Relaxed structures: BaLa on amorphous Al2O3

The learned potential PET-MAD made the oxide and the electrode by melting and quenching. DFT then relaxed the atoms toward forces of 0.1 eV/Å.

A periodic stack of oxide and electrode (Al58Ba12La12O87), relaxed in r2SCAN:
169
Lattice="10.5 0 0 0 10.5 0 0 0 27.0267" pbc="T T T"
O 8.6 2.404 0.307
O 0.596 6.685 0.3
Al 1.319 3.03 0.382
O 6.151 6.726 0.48
O 8.638 8.385 0.545
Al 8.064 10.127 0.501
O 2.973 2.363 0.651
O 8.812 5.861 0.702
Al 4.387 1.291 0.82
O 10.48 3.967 1.148
O 0.59 1.294 1.24
Al 4.864 5.757 1.228
Al 7.266 7.678 1.434
O 2.208 9.162 1.478
O 3.223 6.287 1.55
O 6.596 9.276 1.564
Al 10.256 5.625 1.782
O 8.229 0.53 2.073
Al 8.809 2.219 2.07
O 5.372 1.158 2.277
O 5.543 4.987 2.62
O 7.494 3.292 2.67
Al 6.598 10.404 2.914
Al 0.61 0.961 2.951
O 0.87 6.262 3.003
O 7.181 6.938 3.043
Al 1.941 9.346 3.118
Al 7.428 5.057 3.201
Al 2.578 6.441 3.181
Al 6.083 2.41 3.322
O 9.189 5.338 3.355
O 10.038 2.256 3.471
O 0.169 9.768 3.461
O 2.259 0.573 3.604
O 2.596 8.009 4.042
O 3.086 5.075 4.172
O 5.765 9.281 4.209
O 6.89 1.139 4.286
O 4.839 3.08 4.346
Al 4.911 4.877 4.295
Al 6.346 7.607 4.431
Al 10.354 6.081 4.489
O 6.793 4.741 4.858
O 5.004 6.572 4.956
Al 10.334 2.965 5.124
Al 10.278 9.352 5.159
Al 2.224 0.789 5.405
O 0.536 4.66 5.383
O 0.197 7.602 5.388
O 1.228 2.134 5.691
Al 4.991 9.933 5.737
Al 2.33 4.757 5.792
Al 2.096 8.086 5.821
O 3.957 0.901 5.866
Al 7.553 1.207 5.932
O 8.75 2.7 5.93
O 7.297 7.607 5.913
O 1.414 9.761 5.893
O 8.892 10.171 5.941
Al 4.639 2.562 6.029
Al 7.456 3.92 6.27
O 3.913 8.662 6.377
O 2.602 6.45 6.462
O 6.331 2.548 6.602
O 3.624 3.867 6.622
Al 4.329 6.942 6.565
O 6.458 10.316 6.687
Al 7.745 9.098 6.781
O 7.861 5.079 7.504
Al 7.152 6.67 7.515
O 5.415 6.569 7.854
O 7.783 8.173 8.279
Ba 4.359 4.422 9.444
Ba 9.369 4.014 9.537
Ba 5.353 8.911 9.734
Ba 9.618 9.213 9.873
Ba 2 7.611 11.684
La 2.46 1.323 12.01
La 6.363 1.307 12.135
La 9.763 1.344 12.669
La 6.793 4.922 12.741
La 8.052 8.632 13.352
Ba 0.235 5.092 13.538
La 4.694 7.578 13.701
La 4.133 3.855 13.842
La 4.406 0.116 14.389
La 0.765 9.31 14.844
La 7.854 2.316 15.234
La 1.088 1.815 15.642
La 7.097 5.777 15.848
Ba 3.509 7.333 17.017
Ba 7.517 9.324 17.219
Ba 10.322 6.168 17.299
Ba 4.508 2.826 17.779
Al 6.921 6.266 18.943
O 1.917 6.329 19.245
Ba 8.384 2.975 19.289
Ba 1.082 10.072 19.524
O 9.861 7.975 19.741
O 4.11 4.156 20.007
O 6.851 7.878 20.021
O 5.953 1.991 20.117
Al 3.279 5.676 20.234
O 7.675 5.311 20.279
Al 0.683 6.947 20.397
Al 8.434 8.447 20.718
O 7.997 10.166 20.74
O 4.073 7.151 21.031
Al 6.564 0.61 21.149
Al 5.022 3.172 21.11
O 10.429 5.48 21.172
Al 5.517 8.144 21.18
O 1.509 8.077 21.455
Al 8.704 5.523 21.645
O 5.183 9.912 21.56
O 2.456 5.429 21.798
O 4.069 2.049 22.243
O 8.842 7.334 22.206
Al 2.707 7.158 22.43
O 6.789 1.734 22.491
O 5.515 4.136 22.569
O 8.689 4.092 22.634
Al 0.959 5.048 22.588
O 6.193 7.385 22.629
Al 4.004 0.107 22.776
Al 5.491 5.791 23.169
O 2.292 0.727 23.295
Al 2.668 2.474 23.377
Al 7.982 2.694 23.358
O 1.165 3.437 23.355
O 0.919 6.548 23.571
Al 10.017 7.622 23.569
O 3.126 8.852 23.587
Al 5.377 2.394 23.706
O 3.906 6.413 23.706
O 10.482 9.374 23.784
O 9.329 1.65 23.988
O 7.691 9.517 24.011
Al 1.658 9.81 24.102
O 4.977 0.611 24.18
Al 7.109 7.864 24.179
Al 9.08 10.399 24.469
Al 10.457 2.938 24.618
O 3.813 3.031 24.605
O 6.529 6.091 24.607
O 6.818 2.773 24.696
Al 4.05 7.772 24.756
O 8.944 7.342 24.98
O 5.587 8.509 25.141
O 9.692 4.246 25.379
Al 5.608 10.238 25.568
O 0.875 2.112 25.877
O 1.677 9.981 25.881
Al 6.3 5.505 26.193
O 3.068 7.602 26.208
O 9.45 10.414 26.238
O 6.931 0.507 26.423
Al 6.969 2.417 26.446
Al 3.786 3.476 26.353
O 2.193 4.451 26.602
O 4.642 5.023 26.646
Al 9.506 7.151 26.649
Al 0.491 0.571 26.669
O 5.239 2.433 26.836
O 7.206 4.207 26.76
Al 8.974 4.156 26.941
O 4.277 10.285 26.855
Al 2.243 6.175 27
Al 2.868 9.222 26.972

A periodic stack of oxide and electrode (Al58Ba12La12O87), relaxed in r2SCAN:
169
Lattice="10.5 0 0 0 10.5 0 0 0 26.8" pbc="T T T"
Al 8.583 6.701 0.16
O 7.385 2.513 0.384
O 2.465 9.94 0.425
O 2.655 1.918 0.52
O 6.935 7.405 0.593
Al 2.426 7.815 0.738
Al 8.559 1.237 0.843
O 4.285 7.934 0.941
Al 0.557 9.913 0.874
O 5.364 3.637 1.333
O 0.395 3.093 1.367
Al 7.219 4.162 1.372
Al 1.593 4.549 1.466
O 2.469 6.225 1.592
O 0.915 8.3 1.644
Al 2.628 0.81 1.847
O 0.186 5.28 2.33
Al 7.63 7.193 2.346
O 8.946 0.546 2.36
O 1.08 0.358 2.458
O 6.969 5.533 2.57
Al 0.022 7.042 2.59
Al 4.746 8.015 2.648
O 8.19 3.455 2.661
Al 9.923 3.722 2.738
Al 4.358 3.347 2.76
O 3.925 1.545 2.897
O 2.8 4.181 2.898
O 6.418 8.3 3.158
Al 2.692 5.941 3.321
O 9.03 7.402 3.496
Al 10.196 0.799 3.56
O 3.908 9.342 3.557
O 4.271 6.627 3.741
O 10.329 2.552 4.03
O 1.345 6.874 3.994
Al 4.505 0.46 4.14
Al 7.389 4.447 4.098
O 5.378 3.723 4.16
O 6.208 0.299 4.631
O 9.178 4.923 4.629
Al 6.562 9.032 4.795
O 7.028 6.022 5.12
Al 8.727 6.74 5.127
O 10.062 10.46 5.064
Al 5.335 6.442 5.247
O 7.769 2.974 5.326
Al 9.531 3.355 5.421
Al 3.537 8.931 5.388
O 5.173 8.206 5.646
O 3.644 0.188 5.661
O 7.96 8.533 5.657
Al 6.862 1.571 5.846
Al 4.62 3.658 5.802
Al 1.158 6.881 5.78
O 3.034 2.905 6.139
O 1.892 5.428 6.33
O 10.002 7.052 6.301
O 2.307 8.166 6.302
Al 9.015 9.836 6.257
O 4.702 5.291 6.353
O 5.361 2.188 6.489
O 0.015 3.302 6.827
O 7.828 0.582 6.879
Al 1.697 3.812 6.919
Al 3.754 1.412 7.06
O 9.446 9.576 7.963
Ba 1.425 9.757 8.419
Ba 3.41 6.186 8.459
O 2.113 3.857 8.648
Al 8.19 0.258 8.727
Ba 8.692 7.232 8.731
Ba 10.025 3.519 9.457
La 3.183 2.579 10.199
La 5.712 9.666 11.006
La 6.555 2.384 11.412
La 5.847 5.849 11.543
Ba 10.12 0.328 12.04
La 1.166 6.88 11.954
La 0.581 4.208 13.285
La 7.812 7.981 13.532
La 4.081 4.348 13.744
La 7.932 4.457 13.692
La 4.025 7.754 13.876
La 7.214 0.752 14.126
Ba 3.271 0.838 14.465
La 0.302 7.602 14.73
Ba 10.309 0.5 17.078
Ba 0.485 4.172 17.208
Ba 7.234 8.095 17.451
Ba 6.054 3.121 17.739
Ba 3.023 8.235 18.085
Al 2.757 1.284 18.683
O 4.601 1.288 19.123
O 1.872 10.254 19.237
O 7.313 10.285 19.184
Al 5.71 0.064 19.805
O 8.25 7.885 19.828
Al 9.093 2.415 19.895
O 9.838 0.699 20.02
O 4.791 9.108 19.959
O 10.491 3.523 20.17
Al 8.628 9.676 20.25
O 5.14 3.771 20.318
O 2.631 2.091 20.373
Al 0.809 10.321 20.615
Al 4.411 2.238 20.805
Ba 0.307 6.369 20.932
O 5.646 6.756 20.853
Al 1.437 3.165 21.048
Al 7.438 6.982 21.033
O 10.213 9.009 21.166
O 5.739 1.059 21.348
Al 5.73 5.04 21.279
O 7.528 5.185 21.329
Al 4.534 8.084 21.328
O 2.285 4.644 21.446
O 2.794 7.848 21.575
O 8.221 2.5 21.834
O 8.059 10.118 21.902
O 1.637 10.413 22.249
Al 7.245 1.085 22.319
Al 8.347 4.131 22.515
O 8.08 7.571 22.53
O 4.063 2.706 22.622
O 0.998 2.573 22.715
Al 3.381 4.371 22.755
Al 1.868 8.695 22.813
O 4.993 5.118 22.933
O 5.387 8.613 22.853
Al 9.284 9.095 22.871
O 9.901 4.795 22.993
Al 1.022 1.004 23.535
O 0.317 8.037 23.477
O 9.996 0.19 23.844
Al 0.68 3.936 23.809
Al 6.934 8.042 23.813
O 6.513 1.062 24.002
Al 4.94 1.973 23.95
O 7.535 4.345 24.103
O 2.275 4.768 24.094
Al 4.351 9.324 24.102
O 2.794 8.721 24.251
O 3.981 0.541 24.382
O 8.2 9.116 24.43
Al 5.821 5.06 24.581
O 6.527 6.699 24.844
O 1.703 1.499 25.098
O 5.239 3.309 25.143
Al 8.905 4.693 25.24
Al 0.363 7.59 25.215
O 10.28 3.508 25.288
O 5.551 8.993 25.389
Al 9.313 10.21 25.43
O 9.571 6.385 25.458
Al 6.375 0.067 25.607
Al 2.755 5.481 25.691
O 4.483 5.866 25.759
Al 3.119 0.763 26.011
O 1.86 7.009 25.991
O 10.424 9.026 26.153
Al 5.5 7.341 26.344
O 7.874 0.082 26.458
O 5.089 0.953 26.544
Al 0.944 2.537 26.527
O 1.995 4.223 26.603
Al 5.66 2.593 26.748
O 10.201 0.938 26.774
O 7.99 4.966 26.764

A periodic stack of oxide and electrode (Al58Ba12La12O87), relaxed in r2SCAN:
169
Lattice="10.5 0 0 0 10.5 0 0 0 27.4713" pbc="T T T"
O 8.651 8.53 0.183
O 6.506 0.235 0.334
O 0.993 1.278 0.472
O 8.609 2.255 0.643
O 6.027 7.61 0.596
Al 6.775 6.052 0.839
Al 6.987 9.051 0.781
Al 9.721 7.351 0.988
Al 2.644 1.454 1.224
O 5.235 5.182 1.441
Al 3.737 6.289 1.352
Al 10.174 2.026 1.453
Al 2.177 8.932 1.571
Al 7.458 1.153 1.712
O 8.283 6.544 1.845
O 0.729 7.892 1.896
O 3.336 2.875 1.988
O 6.261 2.345 2.212
Al 5.029 3.537 2.339
O 3.473 7.898 2.345
O 2.389 0.048 2.361
O 2.484 5.445 2.386
O 7.297 9.765 2.402
O 0.536 3.162 2.531
O 9.207 1.01 2.575
Al 1.331 6.596 3.084
Al 2.486 3.716 3.339
O 10.315 5.823 3.41
Al 8.6 6.168 3.514
Al 10.272 3.988 3.943
O 4.322 4.144 3.896
Al 7.233 9.204 4.031
Al 2.179 0.385 4.098
O 8.434 4.521 4.222
Al 3.764 8.097 4.152
Al 9.512 0.871 4.256
O 2.716 2.013 4.429
O 1.949 7.462 4.507
O 8.15 7.631 4.471
O 5.614 8.676 4.495
O 1.415 4.363 4.704
O 0.518 10.46 4.733
O 9.973 2.438 4.938
O 3.287 9.729 4.859
O 7.972 0.17 4.969
Al 4.643 4.965 5.411
O 4.348 6.742 5.376
O 5.527 1.914 5.828
Al 3.822 2.208 5.829
Al 7.814 4.43 5.889
Al 5.562 7.859 6.073
Al 7.049 1.208 6.216
O 6.17 4.84 6.194
Al 8.527 7.396 6.24
Al 1.282 7.493 6.155
O 3.496 3.931 6.428
Al 1.765 4.477 6.434
O 10.096 8.226 6.361
Al 0.31 9.885 6.445
Al 9.905 2.396 6.721
O 8.096 2.758 6.65
O 8.771 5.718 6.653
Al 3.358 9.925 6.652
O 1.833 9.046 6.944
O 3.151 1.091 7.037
O 7.058 8.049 6.972
O 1.587 6.095 7.104
O 4.68 8.915 7.229
O 10.158 0.744 7.285
O 0.618 3.488 7.344
O 6.934 0.318 7.71
Al 6.224 9.295 8.347
Ba 6.001 3.349 8.553
Ba 9.96 5.5 9.046
Ba 2.073 2.138 9.334
Ba 3.24 7.395 9.401
Ba 8.961 0.116 9.617
Ba 5.336 0.358 11.726
La 4.99 4.353 12.204
La 6.268 7.273 12.265
La 1.403 9.681 12.28
La 8.774 3.515 12.389
La 9.444 7.195 12.508
La 2.283 6.687 12.938
La 8.869 0.212 13.111
Ba 1.82 2.646 13.885
La 3.977 8.939 14.799
La 8.663 5.736 14.971
La 4.612 5.634 15.233
La 0.24 9.175 15.418
Ba 6.774 2.153 15.667
La 7.25 8.534 15.998
Al 8.637 0.092 17.927
Ba 0.786 2.335 17.947
Ba 0.555 7.406 18.594
Ba 4.428 10.472 18.58
O 9.116 1.558 18.961
Ba 5.295 5.189 19.01
O 2.696 9.212 20.204
O 1.853 1.323 20.354
Al 8.611 2.387 20.373
O 10.453 9.292 20.39
O 4.761 2.115 20.483
O 7.353 3.694 20.571
O 6.898 6.167 20.699
O 9.546 6.636 20.672
O 3.591 6.438 20.759
Al 1.363 10.19 20.842
O 9.786 3.624 20.995
O 5.412 8.837 20.953
Al 8.421 5.272 21.066
Al 3.696 8.171 21.116
Al 3.176 2.095 21.22
O 7.425 1.259 21.26
Al 6.2 2.585 21.353
O 2.525 3.731 21.364
Al 9.593 8.237 21.441
Al 6.597 7.62 21.493
O 7.905 8.823 21.73
Al 6.719 10.176 21.654
Al 0.78 3.686 21.917
Al 2.839 5.404 21.959
O 1.083 5.407 22.364
O 1.209 10.228 22.628
O 3.155 8.059 22.824
O 3.287 1.409 22.882
O 8.589 5.67 22.902
O 5.7 2.898 23.002
O 0.031 7.898 23.001
O 5.77 0.002 23.1
O 6.108 7.363 23.201
Al 10.296 6.178 23.316
O 0.744 2.724 23.402
O 3.94 5.443 23.398
Al 1.758 1.007 23.749
Al 1.566 8.701 23.677
Al 4.821 1.492 23.832
Al 4.392 7.146 23.794
Al 5.093 4.193 24.112
Al 7.366 6.348 24.079
O 6.279 5.224 24.75
Al 5.779 9.57 24.686
O 0.186 5.362 24.846
O 4.091 2.965 24.863
O 2.196 9.942 24.883
Al 0.475 3.467 25.072
O 1.89 7.388 25.062
O 8.607 6.952 25.233
O 4.548 8.271 25.168
O 5.014 0.518 25.335
O 7.329 9.294 25.263
O 1.495 1.746 25.46
O 10.231 9.74 25.817
O 9.372 3.625 25.87
Al 8.818 8.746 25.863
Al 2.908 2.749 26.098
Al 9.258 5.489 26.136
Al 2.999 8.344 26.103
O 1.868 4.181 26.162
Al 1.527 6.005 26.219
Al 1.148 0.075 26.366
O 6.399 2.687 26.421
Al 5.484 1.31 26.833
Al 7.914 3.291 26.876
O 7.81 5.075 27.213
O 10.472 6.282 27.225
O 3.708 1.663 27.276
O 2.944 6.751 27.252
O 2.293 9.429 27.358

A periodic stack of oxide and electrode (Al58Ba12La12O87), relaxed in r2SCAN:
169
Lattice="10.5 0 0 0 10.5 0 0 0 26.7379" pbc="T T T"
O 8.172 3.03 0.018
O 8.385 0.333 0.1
O 9.212 5.569 0.14
Al 5.153 5.018 0.368
Al 7.938 6.847 0.557
O 5.545 3.261 0.702
O 3.405 5.218 0.833
O 6.153 6.372 0.763
O 4.023 8.305 0.875
O 4.821 0.569 1.106
Al 2.439 7.416 1.183
Al 0.958 1.993 1.273
Al 3.233 10.025 1.256
O 0.999 6.168 1.404
O 7.181 8.533 1.385
Al 7.17 3.105 1.523
Al 8.73 0.592 1.772
O 1.733 3.409 1.846
Al 5.551 7.857 1.813
O 2.326 0.996 1.881
O 1.818 8.973 1.963
O 8.764 6.758 2.198
O 9.527 9.6 2.244
O 7.221 1.41 2.31
O 10.032 1.708 2.325
Al 2.344 5.017 2.413
Al 5.643 0.565 2.744
O 7.244 4.352 2.684
Al 8.341 8.39 2.679
Al 10.337 6.203 2.821
O 3.023 6.725 2.87
O 5.237 9.338 2.934
Al 2.929 2.35 2.996
Al 0.546 9.217 3.178
O 3.556 4.027 3.337
O 5.999 7.026 3.465
O 4.488 1.606 3.601
O 0.891 5.146 3.788
O 10.376 7.697 3.834
Al 7.001 5.547 3.932
Al 0.031 1.614 4.025
O 1.721 2.013 4.286
Al 6.042 8.749 4.426
O 7.875 8.66 4.384
Al 3.397 7.223 4.504
O 0.108 10.38 4.464
O 6.282 0.197 4.751
Al 4.213 4.322 4.91
O 8.412 6.034 4.929
O 9.268 2.209 5.14
O 5.888 4.747 5.156
Al 9.106 7.593 5.158
O 2.167 8.352 5.194
Al 4.903 1.445 5.375
O 3.136 5.662 5.438
O 4.641 8.254 5.445
Al 7.674 1.177 5.479
Al 1.361 5.064 5.497
O 3.827 2.901 5.866
O 3.505 0.474 6.043
Al 2.269 1.94 6.027
O 6.4 2.228 6.121
Al 10.12 10.281 6.222
O 1.179 3.507 6.3
Al 3.395 9.252 6.303
O 10.05 8.512 6.413
Al 1.183 7.848 6.646
O 8.533 0.299 6.7
O 0.76 1.068 6.744
Al 10.205 2.575 6.727
Al 6.651 3.978 6.668
O 0.792 6.175 6.708
O 2.435 8.591 7.67
O 9.67 2.942 8.311
Ba 3.51 5.728 8.401
Ba 9.096 5.525 8.52
Ba 7.574 1.336 9.007
La 0.69 2.541 10.098
La 2.34 9.47 10.063
La 4.125 2.412 10.76
Ba 5.838 8.279 11.169
La 9.953 8.284 11.378
La 2.582 5.904 12.099
La 6.725 4.321 12.162
La 9.152 0.761 12.768
La 1.878 1.154 12.934
La 5.444 0.868 13.045
La 10.169 4.539 12.965
La 4.016 4.094 14.125
La 0.701 8.528 14.075
Ba 7.694 7.298 14.657
Ba 4.122 8.43 15.503
Ba 7.785 2.749 15.879
Ba 1.238 1.197 16.566
Ba 1.082 5.426 16.863
Ba 9.207 8.964 18.067
Ba 5.813 5.389 18.74
O 9.947 6.043 18.89
Al 9.19 4.396 19.095
Al 2.745 2.371 19.219
O 2.823 0.596 19.535
O 0.024 0.395 19.607
Ba 5.675 0.576 19.931
Al 1.501 10.081 20.172
O 10.351 3.348 20.317
Al 10.422 6.962 20.328
O 1.362 8.264 20.284
O 7.888 4.694 20.371
Al 9.696 1.678 20.488
O 9.117 8.213 20.454
O 7.975 1.935 20.605
O 5.452 3.319 20.579
O 1.429 5.853 20.692
O 2.661 3.245 20.881
O 6.579 7.121 21.021
Al 1.169 4.173 21.124
Al 2.448 7.149 21.336
Al 7.071 3.315 21.37
Al 4.141 3.967 21.549
O 3.965 5.769 21.451
O 3.884 8.299 21.553
Al 7.819 8.42 21.573
Al 7.881 5.895 21.791
O 9.675 6.057 21.77
O 7.294 10.005 21.87
Al 5.094 7.031 21.99
O 1.844 10.299 21.954
O 9.823 1.06 22.232
O 4.513 0.64 22.392
Al 3.478 9.787 22.445
O 6.881 4.688 22.61
Al 8.076 0.812 22.725
O 6.875 2.108 22.869
O 0.996 4.392 22.875
O 7.947 7.42 23.043
Al 0.736 0.509 23.114
Al 0.275 6.038 23.12
O 1.57 7.298 23.084
O 4.603 3.514 23.217
Al 5.23 1.835 23.423
O 5.434 6.683 23.68
O 1.427 1.895 24.03
Al 5.68 4.889 24.019
O 3.485 9.066 24.069
Al 0.651 3.485 24.327
O 8.417 0.423 24.47
Al 6.989 7.264 24.529
O 0.982 9.955 24.529
O 10.023 5.788 24.643
Al 1.869 8.378 24.565
O 9.461 3.137 24.687
O 5.117 1.114 25.081
O 7.122 5.392 25.095
O 6.145 9.059 25.122
Al 4.562 9.836 25.265
Al 1.803 0.936 25.53
Al 8.64 4.542 25.542
O 4.543 4.706 25.452
O 1.339 4.458 25.694
Al 7.775 9.646 25.662
Al 9.013 1.696 25.767
O 8.186 7.887 25.798
O 1.63 7.393 26.053
O 3.032 2.402 26.223
Al 2.972 4.171 26.162
O 3.012 10.283 26.206
Al 0.4 5.992 26.265
O 0.342 1.497 26.445
Al 4.678 1.87 26.659

A periodic stack of oxide and electrode (Al58Ba12La12O87), relaxed in r2SCAN:
169
Lattice="10.5 0 0 0 10.5 0 0 0 25.7546" pbc="T T T"
O 10.364 10.137 0.036
O 7.969 8.423 0.103
Al 10.288 3.313 0.315
O 7.358 5.792 0.671
Al 0.473 6.39 0.737
O 1.581 3.215 1.003
O 2.186 6.414 0.96
O 9.421 1.915 1.107
O 4.758 1.599 1.228
O 4.369 4.568 1.254
O 10.202 4.899 1.319
O 3.066 9.473 1.284
Al 7.64 1.771 1.417
O 6.859 3.403 1.411
O 6.961 0.118 1.542
Al 10.255 0.403 1.6
Al 5.197 10.27 1.599
O 0.37 7.868 1.815
Al 7.58 8.947 1.785
O 5.81 8.509 1.944
Al 5.222 3.162 2.051
Al 3.164 5.535 2.123
O 1.276 0.965 2.182
Al 2.179 8.114 2.157
Al 7.352 5.86 2.469
O 8.147 7.466 2.734
O 9.141 9.804 2.683
Al 1.739 2.757 2.751
Al 2.727 0.194 2.913
O 3.461 7.126 2.904
Al 9.969 4.644 3.067
O 4.504 10.414 3.237
O 7.933 1.86 3.274
O 8.255 4.617 3.339
Al 5.111 7.561 3.284
Al 9.796 7.864 3.258
O 2.512 4.492 3.398
O 5.854 5.957 3.395
O 0.215 3.151 3.596
O 1.857 9.29 3.635
O 5.69 3.282 3.742
O 2.815 1.782 3.8
O 10.364 6.174 3.781
Al 8.447 0.405 4.089
Al 7.575 3.309 4.385
O 10.108 0.469 4.841
Al 5.241 4.632 4.841
O 5.257 8.415 4.825
Al 5.296 10.206 4.805
O 10.209 8.256 5.027
Al 10.418 2.22 5.137
Al 0.863 9.642 5.119
O 7.051 10.437 5.054
Al 2.667 4.923 5.217
O 4.12 5.983 5.375
Al 3.043 2.016 5.55
Al 10.399 6.463 5.535
O 8.839 2.793 5.597
O 3.822 3.602 5.681
O 6.737 4.37 5.738
O 4.197 0.61 5.935
O 1.292 5.559 6.048
O 1.383 2.442 6.057
Al 4.852 7.361 6.219
O 9.022 6.132 6.528
O 1.734 9.856 6.563
O 6.327 6.841 7.003
Ba 8.11 8.693 6.972
Al 7.439 5.407 7.153
O 3.998 8.399 7.278
Al 3.332 10.055 7.371
Ba 6.358 2.136 7.457
Ba 0.04 4.033 7.994
Ba 5.052 7.749 9.608
Ba 1.05 9.061 9.66
La 7.72 4.264 10.743
La 7.945 0.52 10.914
La 4.707 0.617 10.926
Ba 3.895 4.257 11.002
La 8.007 7.514 11.453
Ba 0.372 2.177 12.51
La 0.449 5.747 12.7
La 3.331 8.594 13.412
La 10.328 9.153 13.587
La 6.655 9.354 13.564
La 7.022 2.866 13.659
La 5.785 5.762 13.947
Ba 3.542 1.801 14.475
La 2.494 5.913 14.873
La 8.894 5.966 14.934
Ba 10.418 2.96 16.961
Ba 5.548 8.055 17.12
Ba 1.305 9.094 17.78
Ba 5.809 3.473 17.857
Al 3.015 5.631 18.281
Al 8.787 5.564 18.504
O 3.344 3.909 18.79
O 8.807 1.942 18.989
O 7.104 5.468 19.073
O 4.086 8.933 19.29
O 4.374 6.279 19.396
O 7.031 9.968 19.408
O 0.726 3.14 19.533
O 1.877 6.863 19.524
O 9.861 8.297 19.484
O 0.926 0.489 19.77
Al 7.557 1.146 19.876
Al 2.425 3.146 20.019
Al 10.186 1.701 20.12
O 9.886 5.548 20.099
Al 5.952 6.157 20.15
Al 8.493 9.121 20.126
Al 5.481 9.419 20.191
O 6.126 2.001 20.311
Al 0.292 7.058 20.325
Al 3.307 7.624 20.325
O 6.202 7.847 20.605
O 8.877 0.297 20.932
O 3.147 1.704 20.874
Al 2.075 0.236 21.051
Al 0.199 4.249 21.069
O 2.315 8.955 21.206
O 2.021 4.336 21.352
Al 4.854 1.824 21.543
O 10.118 2.658 21.634
O 4.988 10.379 21.582
O 6.49 5.723 21.824
O 8.296 8.504 21.764
O 3.698 6.741 21.893
O 4.708 3.735 21.972
O 0.414 7.281 22.142
Al 3.389 4.984 22.22
Al 6.933 7.454 22.288
Al 8.825 10.059 22.606
O 1.278 0.159 22.66
Al 6.312 4.187 22.667
Al 1.341 8.774 22.727
O 7.662 3.052 22.761
O 10.032 4.83 22.752
O 5.574 8.246 23.229
O 5.462 1.536 23.3
Al 9.498 3.152 23.259
Al 9.754 6.453 23.316
Al 5.519 10.049 23.275
O 7.259 10.307 23.366
O 9.244 1.205 23.608
O 10.083 9.212 23.57
Al 7.399 1.549 23.698
O 7.963 6.817 23.714
Al 4.06 7.221 23.673
O 3.357 5.464 23.929
O 2.705 8.498 24.042
Al 0.424 0.685 24.202
O 6.074 4.393 24.441
O 0.611 2.62 24.498
O 3.849 3.026 24.931
O 2.136 0.731 25.04
O 8.942 3.796 24.979
O 10.32 6.998 24.979
O 4.761 10.322 25.026
Al 5.081 1.708 25.122
O 5.125 6.703 25.133
Al 4.474 4.872 25.172
Al 6.911 7.041 25.211
Al 9.609 8.66 25.194
O 6.911 1.88 25.347
Al 2.241 2.476 25.29
Al 3.061 9.772 25.268
Al 7.359 4.146 25.635
